Relaxed structures from a DFT study of Ru(EtCp)2 adsorbed on bare rutile SnO2(110)

They can include metastable forms and reference structures, such as a clean host or a free molecule. Learned potentials proposed many of the starting structures, and made any amorphous part.

A slab (C14H18O96RuSn48), relaxed in r2SCAN+rVV10 with the first 72 atoms held:
177
Lattice="11.7086 0 0 4.0184 10.9974 0 0 0 37" pbc="T T F"
O 7.163 0.916 5
O 9.784 2.749 5
O 12.405 4.582 5
O 3.318 6.415 5
O 5.939 8.248 5
O 8.56 10.081 5
Sn 5.852 0 6.164
Sn 8.473 1.833 6.164
Sn 11.095 3.666 6.164
Sn 13.716 5.498 6.164
Sn 4.628 7.331 6.164
Sn 7.25 9.164 6.164
O 9.682 0.104 6.285
O 4.644 1.728 6.286
O 12.303 1.937 6.285
O 7.265 3.561 6.286
O 3.216 3.77 6.285
O 9.886 5.394 6.286
O 5.837 5.603 6.285
O 12.507 7.226 6.286
O 8.458 7.436 6.285
O 3.42 9.059 6.286
O 11.079 9.269 6.285
O 6.041 10.892 6.286
Sn 11.706 0 6.57
Sn 2.619 1.833 6.57
Sn 5.24 3.666 6.57
Sn 7.861 5.498 6.57
Sn 10.482 7.331 6.57
Sn 13.104 9.164 6.57
O 7.163 0.916 7.616
O 9.784 2.749 7.616
O 12.405 4.582 7.616
O 3.318 6.415 7.616
O 5.939 8.248 7.616
O 8.56 10.08 7.616
O 11.706 0 8.556
O 2.619 1.833 8.556
O 5.24 3.666 8.556
O 7.861 5.499 8.556
O 10.482 7.332 8.556
O 13.103 9.165 8.556
Sn 7.163 0.916 9.634
Sn 9.784 2.749 9.634
Sn 12.405 4.582 9.634
Sn 3.317 6.415 9.634
Sn 5.939 8.248 9.634
Sn 8.56 10.081 9.634
O 9.226 0.756 9.745
O 5.099 1.077 9.744
O 11.848 2.589 9.745
O 7.72 2.91 9.744
O 2.76 4.421 9.745
O 10.341 4.743 9.744
O 5.381 6.254 9.745
O 12.962 6.576 9.744
O 8.002 8.087 9.745
O 3.875 8.409 9.744
O 10.623 9.92 9.745
O 6.496 10.242 9.744
Sn 1.308 0.916 9.898
Sn 3.929 2.749 9.898
Sn 6.551 4.582 9.898
Sn 9.172 6.415 9.898
Sn 11.793 8.248 9.898
Sn 14.414 10.081 9.898
O 11.706 0 11.166
O 2.619 1.833 11.166
O 5.24 3.666 11.166
O 7.861 5.498 11.166
O 10.482 7.331 11.166
O 13.104 9.164 11.166
O 7.161 0.917 11.712
O 9.784 2.751 11.717
O 12.402 4.582 11.713
O 3.335 6.427 11.72
O 5.942 8.25 11.739
O 8.541 10.067 11.723
Sn 8.472 1.831 12.979
Sn 11.095 3.666 12.982
Sn 2.012 5.502 12.963
Sn 4.642 7.341 13.026
Sn 7.237 9.155 13.04
Sn 9.864 10.993 12.967
O 9.639 0.161 13.133
O 4.681 1.673 13.136
O 12.263 1.997 13.135
O 7.304 3.501 13.136
O 3.176 3.827 13.132
O 9.928 5.336 13.139
O 12.548 7.171 13.132
O 11.041 9.324 13.136
Sn 11.704 0.001 13.248
Sn 2.619 1.835 13.246
Sn 5.239 3.664 13.243
Sn 7.862 5.496 13.244
O 5.801 5.653 13.152
Sn 10.486 7.332 13.244
O 8.424 7.486 13.159
O 3.455 9.008 13.155
Sn 13.102 9.165 13.249
O 6.076 10.841 13.159
O 7.165 0.916 14.316
O 9.784 2.748 14.327
O 12.406 4.585 14.321
O 3.299 6.401 14.313
O 8.582 10.095 14.32
O 5.935 8.235 14.398
O 11.67 0.041 15.263
O 2.604 1.872 15.266
O 5.242 3.647 15.262
O 7.884 5.457 15.262
O 10.521 7.31 15.264
O 13.082 9.176 15.272
Sn 7.167 0.922 16.295
Sn 9.79 2.743 16.306
Sn 12.399 4.583 16.301
Sn 3.305 6.411 16.286
Sn 8.565 10.089 16.303
O 5.311 6.268 16.546
O 8.012 8.148 16.48
Sn 5.941 8.244 16.456
O 3.876 8.344 16.534
O 6.536 10.213 16.474
O 9.187 0.812 16.616
O 5.15 1.039 16.573
O 11.812 2.647 16.622
O 7.766 2.86 16.623
O 2.71 4.472 16.618
O 10.375 4.685 16.617
O 12.991 6.517 16.616
O 10.594 9.988 16.616
Sn 1.314 0.908 16.688
Sn 3.926 2.748 16.711
Sn 6.54 4.58 16.684
Sn 9.177 6.426 16.668
Sn 11.792 8.255 16.725
Sn 14.414 10.071 16.702
O 2.643 1.784 17.888
O 5.24 3.667 17.885
O 7.834 5.551 17.863
O 10.457 7.345 17.888
O 13.111 9.162 17.9
O 4.026 10.985 17.872
H 7.995 10.614 18.48
H 6.863 7.168 18.635
C 6.222 8.025 18.892
H 8.805 9.065 18.978
H 4.217 7.013 19.217
C 8.102 9.85 19.279
C 4.867 7.853 19.419
C 6.743 9.261 19.491
H 7.575 3.307 20.025
H 6.242 4.44 20.022
H 5.641 0.013 20.221
C 4.533 9.007 20.162
C 5.672 9.86 20.21
H 8.5 5.558 20.286
C 8.662 10.638 20.459
C 7.037 4.027 20.643
H 3.572 9.212 20.607
H 4.013 0.499 20.688
H 5.71 10.818 20.704
C 7.983 5.109 21.14
Ru 6.213 7.916 21.095
H 8.729 10.002 21.342
H 6.58 3.481 21.472
H 8.761 4.667 21.774
C 7.317 6.19 21.931
H 8.95 7.703 22.112
H 5.247 5.421 22.284
C 7.933 7.418 22.338
C 5.979 6.199 22.434
C 6.987 8.172 23.097
C 5.771 7.418 23.15
H 7.154 9.138 23.549
H 4.862 7.715 23.65

A slab (C14H18O96RuSn48), relaxed in r2SCAN+rVV10 with the first 72 atoms held:
177
Lattice="11.7086 0 0 4.0184 10.9974 0 0 0 37" pbc="T T F"
O 7.163 0.916 5
O 9.784 2.749 5
O 12.405 4.582 5
O 3.318 6.415 5
O 5.939 8.248 5
O 8.56 10.081 5
Sn 5.852 0 6.164
Sn 8.473 1.833 6.164
Sn 11.095 3.666 6.164
Sn 13.716 5.498 6.164
Sn 4.628 7.331 6.164
Sn 7.25 9.164 6.164
O 9.682 0.104 6.285
O 4.644 1.728 6.286
O 12.303 1.937 6.285
O 7.265 3.561 6.286
O 3.216 3.77 6.285
O 9.886 5.394 6.286
O 5.837 5.603 6.285
O 12.507 7.226 6.286
O 8.458 7.436 6.285
O 3.42 9.059 6.286
O 11.079 9.269 6.285
O 6.041 10.892 6.286
Sn 11.706 0 6.57
Sn 2.619 1.833 6.57
Sn 5.24 3.666 6.57
Sn 7.861 5.498 6.57
Sn 10.482 7.331 6.57
Sn 13.104 9.164 6.57
O 7.163 0.916 7.616
O 9.784 2.749 7.616
O 12.405 4.582 7.616
O 3.318 6.415 7.616
O 5.939 8.248 7.616
O 8.56 10.08 7.616
O 11.706 0 8.556
O 2.619 1.833 8.556
O 5.24 3.666 8.556
O 7.861 5.499 8.556
O 10.482 7.332 8.556
O 13.103 9.165 8.556
Sn 7.163 0.916 9.634
Sn 9.784 2.749 9.634
Sn 12.405 4.582 9.634
Sn 3.317 6.415 9.634
Sn 5.939 8.248 9.634
Sn 8.56 10.081 9.634
O 9.226 0.756 9.745
O 5.099 1.077 9.744
O 11.848 2.589 9.745
O 7.72 2.91 9.744
O 2.76 4.421 9.745
O 10.341 4.743 9.744
O 5.381 6.254 9.745
O 12.962 6.576 9.744
O 8.002 8.087 9.745
O 3.875 8.409 9.744
O 10.623 9.92 9.745
O 6.496 10.242 9.744
Sn 1.308 0.916 9.898
Sn 3.929 2.749 9.898
Sn 6.551 4.582 9.898
Sn 9.172 6.415 9.898
Sn 11.793 8.248 9.898
Sn 14.414 10.081 9.898
O 11.706 0 11.166
O 2.619 1.833 11.166
O 5.24 3.666 11.166
O 7.861 5.498 11.166
O 10.482 7.331 11.166
O 13.104 9.164 11.166
O 7.156 0.923 11.74
O 9.758 2.744 11.721
O 12.4 4.59 11.712
O 3.313 6.422 11.717
O 5.936 8.256 11.715
O 8.572 10.101 11.726
Sn 5.861 0.011 13.036
Sn 8.456 1.826 13.035
Sn 11.086 3.664 12.962
Sn 13.711 5.502 12.982
Sn 4.627 7.338 12.98
Sn 7.253 9.173 12.972
O 9.644 0.159 13.146
O 12.262 1.995 13.121
O 3.169 3.831 13.124
O 9.921 5.341 13.147
O 5.794 5.667 13.124
O 12.543 7.171 13.147
O 8.417 7.496 13.12
O 3.459 9.006 13.146
O 11.041 9.322 13.146
O 6.078 10.84 13.148
O 4.675 1.681 13.167
Sn 2.612 1.838 13.243
O 7.297 3.515 13.167
Sn 5.233 3.674 13.239
Sn 7.857 5.508 13.242
Sn 10.477 7.335 13.244
Sn 13.101 9.169 13.247
Sn 11.704 0.005 13.251
O 9.818 2.75 14.311
O 12.406 4.575 14.319
O 3.321 6.413 14.326
O 5.943 8.243 14.324
O 8.55 10.055 14.33
O 7.166 0.899 14.399
O 0.005 0.004 15.273
O 2.57 1.871 15.263
O 5.18 3.74 15.253
O 7.831 5.575 15.26
O 10.466 7.335 15.265
O 13.115 9.149 15.265
Sn 9.786 2.755 16.288
Sn 12.403 4.586 16.299
Sn 3.311 6.425 16.305
Sn 5.931 8.252 16.303
Sn 8.549 10.08 16.313
O 7.764 2.915 16.383
O 9.216 0.825 16.536
Sn 7.157 0.941 16.459
O 5.088 1.031 16.48
O 11.809 2.657 16.634
O 2.717 4.49 16.641
O 10.379 4.698 16.582
O 5.334 6.316 16.643
O 12.994 6.526 16.587
O 3.907 8.36 16.603
O 10.559 9.964 16.593
O 6.52 10.189 16.588
Sn 1.3 0.92 16.723
Sn 3.913 2.75 16.669
Sn 6.549 4.587 16.66
Sn 9.165 6.417 16.713
O 7.947 8.142 16.65
Sn 11.784 8.256 16.681
Sn 14.405 10.098 16.709
O 2.636 1.826 17.886
O 5.276 3.606 17.85
O 7.878 5.44 17.88
O 10.493 7.321 17.882
O 13.086 9.172 17.875
O 15.72 10.996 17.901
H 4.67 0.027 18.685
H 6.209 1.906 18.7
C 7.147 1.378 18.911
H 8.542 3.169 18.857
H 10.571 9.232 19.089
C 8.37 2.148 19.183
H 8.21 9.504 19.49
C 8.832 10.398 19.576
C 7.252 0.142 19.694
C 10.289 10.018 19.795
C 9.241 1.328 19.943
H 6.401 5.155 19.898
H 4.788 5.854 19.94
H 10.25 1.573 20.239
C 8.557 0.119 20.258
H 4.577 3.446 20.308
H 4.414 0.012 20.387
C 5.544 5.35 20.544
H 10.401 9.562 20.783
H 12.983 10.296 20.827
Ru 7.409 1.822 21.064
C 4.976 4.06 21.121
H 5.854 6.038 21.334
H 4.129 4.285 21.781
C 5.967 3.259 21.908
H 7.773 4.569 21.993
C 7.29 3.646 22.274
H 4.825 1.384 22.366
C 5.742 1.947 22.454
C 7.882 2.587 23.03
C 6.914 1.54 23.157
H 8.878 2.583 23.444
H 7.053 0.608 23.682

A slab (C14H18O96RuSn48), relaxed in r2SCAN+rVV10 with the first 72 atoms held:
177
Lattice="11.7086 0 0 4.0184 10.9974 0 0 0 37" pbc="T T F"
O 7.163 0.916 5
O 9.784 2.749 5
O 12.405 4.582 5
O 3.318 6.415 5
O 5.939 8.248 5
O 8.56 10.081 5
Sn 5.852 0 6.164
Sn 8.473 1.833 6.164
Sn 11.095 3.666 6.164
Sn 13.716 5.498 6.164
Sn 4.628 7.331 6.164
Sn 7.25 9.164 6.164
O 9.682 0.104 6.285
O 4.644 1.728 6.286
O 12.303 1.937 6.285
O 7.265 3.561 6.286
O 3.216 3.77 6.285
O 9.886 5.394 6.286
O 5.837 5.603 6.285
O 12.507 7.226 6.286
O 8.458 7.436 6.285
O 3.42 9.059 6.286
O 11.079 9.269 6.285
O 6.041 10.892 6.286
Sn 11.706 0 6.57
Sn 2.619 1.833 6.57
Sn 5.24 3.666 6.57
Sn 7.861 5.498 6.57
Sn 10.482 7.331 6.57
Sn 13.104 9.164 6.57
O 7.163 0.916 7.616
O 9.784 2.749 7.616
O 12.405 4.582 7.616
O 3.318 6.415 7.616
O 5.939 8.248 7.616
O 8.56 10.08 7.616
O 11.706 0 8.556
O 2.619 1.833 8.556
O 5.24 3.666 8.556
O 7.861 5.499 8.556
O 10.482 7.332 8.556
O 13.103 9.165 8.556
Sn 7.163 0.916 9.634
Sn 9.784 2.749 9.634
Sn 12.405 4.582 9.634
Sn 3.317 6.415 9.634
Sn 5.939 8.248 9.634
Sn 8.56 10.081 9.634
O 9.226 0.756 9.745
O 5.099 1.077 9.744
O 11.848 2.589 9.745
O 7.72 2.91 9.744
O 2.76 4.421 9.745
O 10.341 4.743 9.744
O 5.381 6.254 9.745
O 12.962 6.576 9.744
O 8.002 8.087 9.745
O 3.875 8.409 9.744
O 10.623 9.92 9.745
O 6.496 10.242 9.744
Sn 1.308 0.916 9.898
Sn 3.929 2.749 9.898
Sn 6.551 4.582 9.898
Sn 9.172 6.415 9.898
Sn 11.793 8.248 9.898
Sn 14.414 10.081 9.898
O 11.706 0 11.166
O 2.619 1.833 11.166
O 5.24 3.666 11.166
O 7.861 5.498 11.166
O 10.482 7.331 11.166
O 13.104 9.164 11.166
O 7.151 0.896 11.723
O 9.788 2.742 11.713
O 12.409 4.576 11.717
O 3.321 6.407 11.713
O 5.961 8.253 11.721
O 8.565 10.074 11.741
Sn 8.468 1.826 12.968
Sn 11.096 3.661 12.98
Sn 2.01 5.495 12.982
Sn 4.634 7.333 12.963
Sn 7.263 9.169 13.032
Sn 9.861 10.987 13.034
O 9.644 0.157 13.149
O 4.682 1.675 13.145
O 12.263 1.99 13.148
O 7.304 3.502 13.12
O 3.178 3.825 13.149
O 9.927 5.331 13.126
O 5.8 5.657 13.147
O 12.552 7.167 13.126
O 3.459 9.002 13.121
O 6.078 10.837 13.144
Sn 2.622 1.827 13.246
Sn 5.245 3.663 13.246
Sn 7.864 5.49 13.246
Sn 10.488 7.324 13.242
O 8.424 7.483 13.165
Sn 13.11 9.159 13.246
O 11.046 9.318 13.168
Sn 4.018 10.991 13.248
O 7.17 0.945 14.322
O 9.778 2.755 14.317
O 12.402 4.586 14.326
O 3.315 6.424 14.32
O 5.905 8.248 14.314
O 8.551 10.094 14.399
O 2.616 1.832 15.263
O 5.254 3.666 15.268
O 7.884 5.431 15.265
O 10.531 7.268 15.256
O 13.155 9.12 15.268
O 15.721 10.985 15.271
Sn 7.173 0.923 16.303
Sn 9.79 2.748 16.296
Sn 12.412 4.571 16.305
Sn 3.314 6.413 16.299
Sn 5.93 8.235 16.291
O 7.942 8.078 16.421
O 10.648 9.978 16.473
Sn 8.563 10.053 16.451
O 9.203 0.808 16.572
O 5.163 1.034 16.593
O 11.812 2.635 16.583
O 7.776 2.857 16.631
O 2.73 4.473 16.58
O 10.391 4.683 16.639
O 5.336 6.294 16.592
O 13.001 6.507 16.642
O 3.91 8.341 16.636
O 6.496 10.161 16.579
Sn 1.31 0.899 16.699
Sn 3.94 2.742 16.682
Sn 6.556 4.576 16.727
Sn 9.171 6.409 16.673
Sn 11.803 8.249 16.678
Sn 14.418 10.077 16.722
O 11.697 0.018 17.901
O 2.598 1.865 17.865
O 5.238 3.649 17.892
O 7.858 5.531 17.889
O 10.435 7.404 17.858
O 13.089 9.168 17.894
H 9.719 9.621 18.587
C 8.662 9.82 18.81
H 6.845 0.87 19.134
H 4.539 1.063 19.213
H 8.01 7.687 19.231
H 8.391 0.024 19.388
C 4.194 0.068 19.44
H 8.332 1.798 19.389
C 7.893 8.743 19.434
C 7.797 0.892 19.683
H 1.425 1.001 20.329
C 6.954 9.341 20.308
C 7.13 10.764 20.303
H 11.803 9.006 20.568
H 6.222 8.806 20.893
Ru 9.05 9.795 20.938
C 2.263 0.776 20.999
H 2.833 1.704 21.089
C 7.51 0.92 21.183
H 6.894 1.791 21.424
C 11.129 9.325 21.353
H 8.459 1.056 21.715
C 10.857 10.69 21.718
H 10.276 7.391 22.07
C 10.311 8.467 22.141
H 5.116 10.449 22.268
C 1.745 0.325 22.358
C 9.861 10.652 22.749
H 1.164 1.117 22.832
H 2.573 0.062 23.021
C 9.514 9.285 22.998
H 5.423 0.519 23.244
H 8.788 8.935 23.715

A slab (C14H18O96RuSn48), relaxed in r2SCAN+rVV10 with the first 72 atoms held:
177
Lattice="11.7086 0 0 4.0184 10.9974 0 0 0 37" pbc="T T F"
O 7.163 0.916 5
O 9.784 2.749 5
O 12.405 4.582 5
O 3.318 6.415 5
O 5.939 8.248 5
O 8.56 10.081 5
Sn 5.852 0 6.164
Sn 8.473 1.833 6.164
Sn 11.095 3.666 6.164
Sn 13.716 5.498 6.164
Sn 4.628 7.331 6.164
Sn 7.25 9.164 6.164
O 9.682 0.104 6.285
O 4.644 1.728 6.286
O 12.303 1.937 6.285
O 7.265 3.561 6.286
O 3.216 3.77 6.285
O 9.886 5.394 6.286
O 5.837 5.603 6.285
O 12.507 7.226 6.286
O 8.458 7.436 6.285
O 3.42 9.059 6.286
O 11.079 9.269 6.285
O 6.041 10.892 6.286
Sn 11.706 0 6.57
Sn 2.619 1.833 6.57
Sn 5.24 3.666 6.57
Sn 7.861 5.498 6.57
Sn 10.482 7.331 6.57
Sn 13.104 9.164 6.57
O 7.163 0.916 7.616
O 9.784 2.749 7.616
O 12.405 4.582 7.616
O 3.318 6.415 7.616
O 5.939 8.248 7.616
O 8.56 10.08 7.616
O 11.706 0 8.556
O 2.619 1.833 8.556
O 5.24 3.666 8.556
O 7.861 5.499 8.556
O 10.482 7.332 8.556
O 13.103 9.165 8.556
Sn 7.163 0.916 9.634
Sn 9.784 2.749 9.634
Sn 12.405 4.582 9.634
Sn 3.317 6.415 9.634
Sn 5.939 8.248 9.634
Sn 8.56 10.081 9.634
O 9.226 0.756 9.745
O 5.099 1.077 9.744
O 11.848 2.589 9.745
O 7.72 2.91 9.744
O 2.76 4.421 9.745
O 10.341 4.743 9.744
O 5.381 6.254 9.745
O 12.962 6.576 9.744
O 8.002 8.087 9.745
O 3.875 8.409 9.744
O 10.623 9.92 9.745
O 6.496 10.242 9.744
Sn 1.308 0.916 9.898
Sn 3.929 2.749 9.898
Sn 6.551 4.582 9.898
Sn 9.172 6.415 9.898
Sn 11.793 8.248 9.898
Sn 14.414 10.081 9.898
O 11.706 0 11.166
O 2.619 1.833 11.166
O 5.24 3.666 11.166
O 7.861 5.498 11.166
O 10.482 7.331 11.166
O 13.104 9.164 11.166
O 7.163 0.918 11.722
O 9.784 2.751 11.723
O 12.403 4.583 11.722
O 3.316 6.416 11.721
O 5.938 8.249 11.721
O 8.559 10.082 11.721
Sn 5.853 0.001 12.986
Sn 8.474 1.834 12.99
Sn 11.094 3.666 12.991
Sn 13.715 5.498 12.989
Sn 4.627 7.332 12.987
Sn 7.249 9.165 12.986
O 9.643 0.16 13.149
O 4.683 1.673 13.149
O 3.176 3.826 13.148
O 5.796 5.66 13.147
O 8.418 7.493 13.146
O 11.04 9.326 13.145
Sn 11.706 0.001 13.25
Sn 2.619 1.833 13.248
O 12.264 1.993 13.151
O 7.304 3.506 13.151
Sn 5.239 3.666 13.246
O 9.924 5.339 13.152
Sn 7.86 5.5 13.246
O 12.546 7.172 13.15
Sn 10.482 7.333 13.245
O 3.459 9.005 13.15
Sn 13.104 9.165 13.248
O 6.079 10.837 13.15
O 7.163 0.913 14.333
O 9.786 2.745 14.336
O 12.406 4.582 14.334
O 3.318 6.417 14.333
O 5.939 8.248 14.333
O 8.56 10.081 14.332
O 2.623 1.829 15.272
O 5.238 3.669 15.27
O 7.853 5.51 15.269
O 10.479 7.343 15.267
O 13.103 9.167 15.272
O 15.724 10.996 15.276
Sn 7.162 0.918 16.316
Sn 9.784 2.746 16.321
Sn 12.402 4.584 16.318
Sn 3.317 6.415 16.316
Sn 5.938 8.25 16.314
Sn 8.559 10.083 16.313
O 9.186 0.809 16.616
O 5.137 1.023 16.612
O 11.809 2.644 16.612
O 7.754 2.859 16.59
O 2.723 4.475 16.596
O 10.376 4.693 16.582
O 5.343 6.312 16.616
O 13 6.522 16.608
O 7.964 8.145 16.617
O 3.913 8.355 16.612
O 10.583 9.976 16.615
O 6.534 10.188 16.616
Sn 1.31 0.917 16.709
Sn 3.934 2.75 16.712
Sn 6.547 4.585 16.707
Sn 9.172 6.42 16.697
Sn 11.794 8.253 16.707
Sn 14.412 10.077 16.719
O 11.705 0.005 17.892
O 2.613 1.845 17.89
O 5.243 3.668 17.891
O 7.869 5.495 17.884
O 10.491 7.317 17.881
O 13.102 9.158 17.895
H 9.133 3.817 18.757
H 1.656 3.678 18.881
H 10.654 1.477 19.093
H 11.962 6.062 19.201
C 9.407 3.292 19.666
C 10.178 2.099 19.847
C 13.06 4.175 19.796
C 12.357 5.411 19.974
H 6.361 4.144 20.176
H 8.295 5.693 20.396
H 11.594 8.222 20.372
H 10.119 7.282 20.509
Ru 11.189 3.762 20.806
C 8.992 3.777 20.951
C 1.634 3.635 21.088
C 6.629 4.562 21.148
C 10.891 7.79 21.088
C 8.11 4.957 21.181
C 10.248 1.847 21.253
H 2.154 2.708 21.274
H 5.997 5.435 21.324
C 12.207 5.642 21.38
H 10.427 8.609 21.639
H 10.77 1.022 21.713
C 9.523 2.876 21.927
H 6.403 3.817 21.914
C 11.594 6.837 22.043
C 12.809 4.532 22.06
H 8.357 5.419 22.142
H 12.394 7.372 22.57
H 10.904 6.496 22.821
H 9.399 2.967 22.996
H 12.854 4.409 23.132

A slab (C14H18O96RuSn48), relaxed in r2SCAN+rVV10 with the first 72 atoms held:
177
Lattice="11.7086 0 0 4.0184 10.9974 0 0 0 37" pbc="T T F"
O 7.163 0.916 5
O 9.784 2.749 5
O 12.405 4.582 5
O 3.318 6.415 5
O 5.939 8.248 5
O 8.56 10.081 5
Sn 5.852 0 6.164
Sn 8.473 1.833 6.164
Sn 11.095 3.666 6.164
Sn 13.716 5.498 6.164
Sn 4.628 7.331 6.164
Sn 7.25 9.164 6.164
O 9.682 0.104 6.285
O 4.644 1.728 6.286
O 12.303 1.937 6.285
O 7.265 3.561 6.286
O 3.216 3.77 6.285
O 9.886 5.394 6.286
O 5.837 5.603 6.285
O 12.507 7.226 6.286
O 8.458 7.436 6.285
O 3.42 9.059 6.286
O 11.079 9.269 6.285
O 6.041 10.892 6.286
Sn 11.706 0 6.57
Sn 2.619 1.833 6.57
Sn 5.24 3.666 6.57
Sn 7.861 5.498 6.57
Sn 10.482 7.331 6.57
Sn 13.104 9.164 6.57
O 7.163 0.916 7.616
O 9.784 2.749 7.616
O 12.405 4.582 7.616
O 3.318 6.415 7.616
O 5.939 8.248 7.616
O 8.56 10.08 7.616
O 11.706 0 8.556
O 2.619 1.833 8.556
O 5.24 3.666 8.556
O 7.861 5.499 8.556
O 10.482 7.332 8.556
O 13.103 9.165 8.556
Sn 7.163 0.916 9.634
Sn 9.784 2.749 9.634
Sn 12.405 4.582 9.634
Sn 3.317 6.415 9.634
Sn 5.939 8.248 9.634
Sn 8.56 10.081 9.634
O 9.226 0.756 9.745
O 5.099 1.077 9.744
O 11.848 2.589 9.745
O 7.72 2.91 9.744
O 2.76 4.421 9.745
O 10.341 4.743 9.744
O 5.381 6.254 9.745
O 12.962 6.576 9.744
O 8.002 8.087 9.745
O 3.875 8.409 9.744
O 10.623 9.92 9.745
O 6.496 10.242 9.744
Sn 1.308 0.916 9.898
Sn 3.929 2.749 9.898
Sn 6.551 4.582 9.898
Sn 9.172 6.415 9.898
Sn 11.793 8.248 9.898
Sn 14.414 10.081 9.898
O 11.706 0 11.166
O 2.619 1.833 11.166
O 5.24 3.666 11.166
O 7.861 5.498 11.166
O 10.482 7.331 11.166
O 13.104 9.164 11.166
O 7.161 0.918 11.722
O 9.782 2.75 11.722
O 12.404 4.584 11.722
O 3.316 6.416 11.723
O 5.937 8.249 11.723
O 8.559 10.082 11.723
Sn 5.851 0 12.987
Sn 8.472 1.833 12.987
Sn 11.094 3.666 12.986
Sn 13.715 5.499 12.987
Sn 4.627 7.332 12.987
Sn 7.248 9.165 12.986
O 8.418 7.493 13.149
O 11.04 9.326 13.149
Sn 11.705 0.001 13.25
O 9.642 0.16 13.151
O 4.682 1.673 13.153
Sn 2.619 1.833 13.248
O 12.264 1.994 13.153
O 7.303 3.506 13.154
Sn 5.239 3.666 13.247
O 3.175 3.826 13.152
O 9.923 5.338 13.155
Sn 7.859 5.5 13.246
O 5.796 5.66 13.15
O 12.545 7.171 13.153
Sn 10.481 7.333 13.244
O 3.458 9.005 13.154
Sn 13.103 9.165 13.248
O 6.079 10.837 13.154
O 7.162 0.914 14.335
O 9.786 2.744 14.331
O 12.405 4.581 14.332
O 3.317 6.416 14.336
O 5.939 8.248 14.335
O 8.559 10.081 14.334
O 11.703 0 15.278
O 2.621 1.83 15.276
O 5.236 3.669 15.273
O 7.852 5.509 15.272
O 10.478 7.342 15.269
O 13.102 9.167 15.275
Sn 7.16 0.918 16.317
Sn 9.784 2.744 16.311
Sn 12.399 4.584 16.312
Sn 3.316 6.415 16.318
Sn 5.937 8.249 16.316
Sn 8.558 10.083 16.315
O 9.185 0.809 16.622
O 5.134 1.023 16.618
O 11.807 2.645 16.62
O 7.755 2.859 16.596
O 2.719 4.476 16.611
O 10.373 4.69 16.586
O 5.342 6.312 16.621
O 12.998 6.521 16.613
O 7.963 8.144 16.624
O 3.912 8.356 16.618
O 10.582 9.976 16.62
O 6.533 10.189 16.621
Sn 1.309 0.916 16.709
Sn 3.932 2.751 16.714
Sn 6.546 4.585 16.708
Sn 9.171 6.419 16.698
Sn 11.792 8.253 16.706
Sn 14.41 10.077 16.721
O 11.7 0.013 17.898
O 2.607 1.85 17.896
O 5.244 3.667 17.896
O 7.871 5.49 17.89
O 10.494 7.31 17.885
O 13.1 9.157 17.9
H 9.122 3.814 18.772
H 1.673 3.619 18.956
H 10.69 1.508 19.104
H 12.037 6.039 19.206
C 9.399 3.289 19.679
C 10.194 2.113 19.86
C 13.078 4.138 19.859
C 12.4 5.392 19.998
H 6.341 4.126 20.15
H 11.598 8.205 20.311
H 8.269 5.67 20.416
H 10.134 7.257 20.492
Ru 11.176 3.783 20.85
C 8.961 3.748 20.961
C 10.907 7.789 21.047
C 6.597 4.526 21.133
C 1.615 3.621 21.168
C 8.077 4.926 21.192
C 10.259 1.851 21.264
H 5.963 5.395 21.316
H 2.105 2.685 21.386
C 12.243 5.66 21.397
H 10.442 8.62 21.579
H 10.793 1.033 21.724
C 9.509 2.861 21.941
H 6.364 3.768 21.884
C 11.627 6.871 22.023
C 12.797 4.551 22.113
H 8.309 5.376 22.162
H 12.432 7.425 22.525
H 10.95 6.551 22.823
H 9.369 2.939 23.009
H 12.829 4.454 23.188
